Relaxed structures: Cd3In2GaSb3S3

In Cd3In2GaSb3S3, every Sb atom was replaced by As or Bi. Each began in the structure of Cd3In2GaSb3S3, and the atoms and the lattice relaxed within its symmetry.

Cd3In2GaAs3S3 (Cm), relaxed in PBEsol:
{"group": "Cm", "cell": {"a": 7.207, "b": 12.49, "c": 7.205, "beta": 109.45}, "sites": [["As", "2a", 0.1492, 0, 0.3972], ["As", "4b", 0.1239, 0.3425, 0.395], ["Cd", "2a", 0.0044, 0, 0.0135], ["Cd", "4b", 0.0035, 0.337, 0.0121], ["Ga", "2a", 0.0076, 0.5, 0.5206], ["In", "4b", 0.0059, 0.1673, 0.517], ["S", "2a", 0.1247, 0.5, 0.8664], ["S", "4b", 0.1275, 0.1683, 0.8885]]}

Cd3In2GaBi3S3 (Cm), relaxed in PBEsol:
{"group": "Cm", "cell": {"a": 7.65, "b": 13.26, "c": 7.56, "beta": 109.63}, "sites": [["Bi", "2a", 0.3525, 0.5, 0.6081], ["Bi", "4b", 0.3775, 0.1575, 0.6108], ["Cd", "2a", 0.0033, 0, 0.011], ["Cd", "4b", 0.0056, 0.3349, 0.0128], ["Ga", "2a", 0.483, 0, 0.4521], ["In", "4b", 0.4866, 0.3325, 0.4616], ["S", "2a", 0.3733, 0, 0.1242], ["S", "4b", 0.3704, 0.3321, 0.1057]]}

Cd3In2GaBi3S3 (Cm), held on the lattice of Cd3In2GaSb3S3, relaxed in r2SCAN:
{"group": "Cm", "cell": {"a": 7.591, "b": 13.156, "c": 7.478, "beta": 109.73}, "sites": [["Bi", "2a", 0.1482, 0, 0.3931], ["Bi", "4b", 0.123, 0.3426, 0.39], ["Cd", "2a", 0.4961, 0.5, 0.99], ["Cd", "4b", 0.4946, 0.1647, 0.9877], ["Ga", "2a", 0.0166, 0.5, 0.5456], ["In", "4b", 0.0132, 0.1676, 0.5371], ["S", "2a", 0.1264, 0.5, 0.8746], ["S", "4b", 0.1294, 0.168, 0.8949]]}

Cd3In2GaBi3S3 (Cm), held on the lattice of Cd3In2GaSb3S3, relaxed in PBEsol:
{"group": "Cm", "cell": {"a": 7.531, "b": 13.053, "c": 7.431, "beta": 109.69}, "sites": [["Bi", "2a", 0.3517, 0.5, 0.6093], ["Bi", "4b", 0.3778, 0.1571, 0.6125], ["Cd", "2a", 0.0049, 0, 0.013], ["Cd", "4b", 0.0069, 0.335, 0.0154], ["Ga", "2a", 0.4818, 0, 0.4506], ["In", "4b", 0.4858, 0.3324, 0.4612], ["S", "2a", 0.3724, 0, 0.1208], ["S", "4b", 0.3702, 0.332, 0.1027]]}
